Relaxed structures from a DFT study of W at the Σ7 (321)[-111] symmetric tilt grain boundary in bcc Mo

They can include metastable forms and reference structures, such as a clean host or a free molecule. Learned potentials proposed many of the starting structures, and made any amorphous part.

A bicrystal and its third vector (Mo149W), relaxed in r2SCAN:
150
Lattice="7.2764 6.8065 0.002 -6.3669 6.8065 0.0037 -0.0032 0.0112 25.7379" pbc="T T T"
Mo -0.888 1.094 0.558
Mo -4.527 7.9 0.564
Mo -1.798 7.9 0.561
Mo 0.931 7.9 0.561
Mo 3.659 7.9 0.561
Mo -1.858 3.623 0.895
Mo 0.871 3.624 0.897
Mo 3.599 3.623 0.893
Mo -0.039 10.43 0.895
Mo 2.69 10.43 0.897
Mo -5.459 5.939 2.041
Mo -2.73 5.939 2.041
Mo -0.002 5.939 2.044
Mo 2.727 5.939 2.039
Mo 5.456 5.939 2.039
Mo -0.007 1.64 2.903
Mo -3.645 8.447 2.902
Mo -0.916 8.447 2.903
Mo 1.812 8.446 2.903
Mo 4.541 8.447 2.902
Mo -3.633 4.019 3.628
Mo -0.904 4.019 3.628
Mo 1.825 4.019 3.63
Mo -1.813 10.826 3.63
Mo 0.915 10.825 3.63
Mo -4.564 6.456 4.533
Mo -1.835 6.457 4.534
Mo 0.893 6.456 4.537
Mo 3.622 6.456 4.532
Mo 6.351 6.457 4.532
Mo -1.83 2.09 5.371
Mo 0.898 2.091 5.373
Mo -2.74 8.897 5.371
Mo -0.012 8.897 5.373
Mo 2.717 8.897 5.372
Mo -2.734 4.511 6.188
Mo -0.005 4.511 6.192
Mo 2.723 4.512 6.188
Mo -0.915 11.319 6.191
Mo 1.813 11.319 6.191
Mo -0.009 0.146 7.051
Mo -3.647 6.952 7.05
Mo -0.919 6.952 7.052
Mo 1.811 6.953 7.051
Mo 4.539 6.953 7.051
Mo -0.917 2.575 7.911
Mo 1.812 2.575 7.914
Mo -1.827 9.385 7.911
Mo 0.903 9.384 7.912
Mo 3.63 9.383 7.913
Mo -4.55 4.992 8.708
Mo -1.822 4.991 8.706
Mo 0.907 4.991 8.71
Mo 3.635 4.994 8.705
Mo -0.003 11.798 8.71
Mo -5.458 7.45 9.57
W -2.727 7.451 9.567
Mo 0.004 7.451 9.565
Mo 2.731 7.451 9.566
Mo 5.459 7.451 9.566
Mo -2.728 3.038 10.504
Mo -0.001 3.04 10.508
Mo 2.728 3.042 10.501
Mo -0.911 9.846 10.504
Mo 1.818 9.845 10.506
Mo -3.672 5.43 11.118
Mo -0.945 5.437 11.112
Mo 1.785 5.438 11.115
Mo 4.515 5.435 11.112
Mo 0.875 12.241 11.116
Mo -0.876 1.107 12.105
Mo -4.511 7.915 12.109
Mo -1.789 7.91 12.106
Mo 0.943 7.915 12.107
Mo 3.671 7.914 12.106
Mo -2.763 5.741 13.436
Mo -0.034 5.737 13.433
Mo 2.694 5.739 13.43
Mo 5.423 5.74 13.431
Mo 1.784 12.546 13.436
Mo -1.794 3.207 13.754
Mo 0.936 3.206 13.758
Mo -2.704 10.016 13.758
Mo 0.026 10.014 13.756
Mo 2.754 10.015 13.757
Mo -4.56 7.702 14.915
Mo -1.829 7.702 14.913
Mo 0.898 7.702 14.912
Mo 3.626 7.702 14.912
Mo 6.355 7.702 14.913
Mo -3.645 5.192 15.772
Mo -0.916 5.192 15.771
Mo 1.812 5.192 15.773
Mo 4.541 5.192 15.769
Mo 0.903 11.999 15.773
Mo -0.02 2.814 16.499
Mo 2.709 2.814 16.495
Mo -0.929 9.621 16.499
Mo 1.799 9.62 16.498
Mo 4.528 9.62 16.499
Mo -5.455 7.183 17.409
Mo -2.726 7.183 17.405
Mo 0.003 7.183 17.405
Mo 2.731 7.183 17.405
Mo 5.46 7.183 17.405
Mo -1.821 4.743 18.24
Mo 0.907 4.743 18.242
Mo 3.636 4.743 18.239
Mo -0.002 11.55 18.242
Mo 2.726 11.55 18.243
Mo -0.918 2.322 19.058
Mo 1.811 2.322 19.06
Mo -1.827 9.128 19.06
Mo 0.901 9.128 19.06
Mo 3.63 9.128 19.06
Mo -3.644 6.687 19.918
Mo -0.915 6.687 19.918
Mo 1.813 6.687 19.92
Mo 4.542 6.687 19.917
Mo 0.904 13.494 19.92
Mo -2.734 4.257 20.78
Mo -0.006 4.257 20.783
Mo 2.723 4.257 20.779
Mo -0.915 11.064 20.783
Mo 1.813 11.064 20.782
Mo 0.898 1.843 21.577
Mo -2.74 8.649 21.577
Mo -0.012 8.649 21.577
Mo 2.717 8.649 21.577
Mo 5.446 8.649 21.577
Mo -4.564 6.189 22.432
Mo -1.835 6.189 22.433
Mo 0.894 6.189 22.435
Mo 3.622 6.189 22.431
Mo 6.351 6.189 22.431
Mo -0.925 3.796 23.377
Mo 1.803 3.796 23.379
Mo -1.835 10.602 23.379
Mo 0.894 10.602 23.379
Mo 3.622 10.602 23.378
Mo 0.019 1.398 23.979
Mo -3.619 8.205 23.979
Mo -0.89 8.205 23.98
Mo 1.839 8.205 23.98
Mo 4.567 8.205 23.979
Mo -2.778 5.734 24.976
Mo -0.049 5.734 24.978
Mo 2.679 5.734 24.974
Mo 5.408 5.733 24.974
Mo 1.77 12.54 24.978

A bicrystal and its third vector (Mo59W), relaxed in r2SCAN:
60
Lattice="5.4573 0 -0.0022 1.8191 6.8064 0.0083 -0.0105 0.0343 25.7486" pbc="T T T"
Mo 1.835 1.142 0.54
Mo 4.564 1.143 0.541
Mo 3.593 3.661 0.933
Mo 6.323 3.661 0.932
Mo 2.719 5.989 2.043
Mo 5.448 5.989 2.041
Mo 2.713 1.682 2.897
Mo 5.442 1.681 2.895
Mo 1.815 4.066 3.638
Mo 4.544 4.065 3.638
Mo 3.614 6.504 4.537
Mo 6.341 6.504 4.534
Mo 0.89 2.138 5.373
Mo 3.619 2.137 5.374
Mo 2.716 4.558 6.192
Mo 5.444 4.558 6.191
Mo 5.442 0.192 7.049
Mo 2.711 0.193 7.054
Mo 1.805 2.624 7.914
Mo 4.535 2.621 7.916
Mo 3.629 5.037 8.707
Mo 6.36 5.039 8.707
W 0.905 0.692 9.559
Mo 3.633 0.691 9.567
Mo 2.724 3.078 10.515
Mo 5.454 3.081 10.513
Mo 1.778 5.476 11.115
Mo 4.502 5.484 11.11
Mo 1.845 1.13 12.116
Mo 4.584 1.135 12.117
Mo 2.693 5.734 13.435
Mo 5.421 5.731 13.428
Mo 0.931 3.208 13.787
Mo 3.663 3.205 13.785
Mo 1.807 0.888 14.92
Mo 4.533 0.888 14.919
Mo 1.813 5.187 15.777
Mo 4.542 5.187 15.777
Mo 2.709 2.807 16.511
Mo 5.437 2.806 16.508
Mo 0.912 0.367 17.412
Mo 3.641 0.367 17.413
Mo 6.363 4.735 18.25
Mo 3.635 4.734 18.252
Mo 1.81 2.312 19.067
Mo 4.538 2.312 19.067
Mo 1.811 6.677 19.928
Mo 4.54 6.677 19.928
Mo 2.722 4.249 20.794
Mo 5.451 4.248 20.791
Mo 0.895 1.837 21.578
Mo 3.623 1.837 21.578
Mo 3.621 6.176 22.441
Mo 6.349 6.177 22.438
Mo 1.793 3.798 23.404
Mo 4.522 3.798 23.404
Mo 2.747 1.389 23.97
Mo 5.475 1.388 23.967
Mo 2.67 5.765 25
Mo 5.399 5.765 24.998

A bicrystal and its third vector (Mo29W), relaxed in r2SCAN:
30
Lattice="2.7287 0 -0.0014 -0.9095 6.8064 0.0101 -0.0133 0.0365 25.7527" pbc="T T T"
Mo 1.833 1.13 0.545
Mo 0.864 3.65 0.926
Mo -0.011 5.975 2.043
Mo -0.018 1.67 2.899
Mo 1.814 4.053 3.637
Mo 0.883 6.491 4.536
Mo 0.888 2.125 5.374
Mo -0.014 4.546 6.193
Mo -0.019 0.18 7.053
Mo 1.806 2.611 7.915
Mo 0.9 5.027 8.711
W 0.903 0.678 9.56
Mo -0.01 3.07 10.511
Mo 1.772 5.467 11.123
Mo 1.846 1.129 12.117
Mo -0.045 5.747 13.443
Mo 0.921 3.22 13.781
Mo 1.794 0.905 14.923
Mo 1.802 5.202 15.784
Mo -0.031 2.823 16.513
Mo 0.901 0.384 17.417
Mo 0.895 4.751 18.256
Mo 1.798 2.329 19.072
Mo 1.8 6.694 19.933
Mo -0.018 4.265 20.797
Mo 0.883 1.852 21.584
Mo 0.881 6.193 22.445
Mo 1.783 3.811 23.404
Mo 0.007 1.404 23.978
Mo -0.067 5.771 25.001
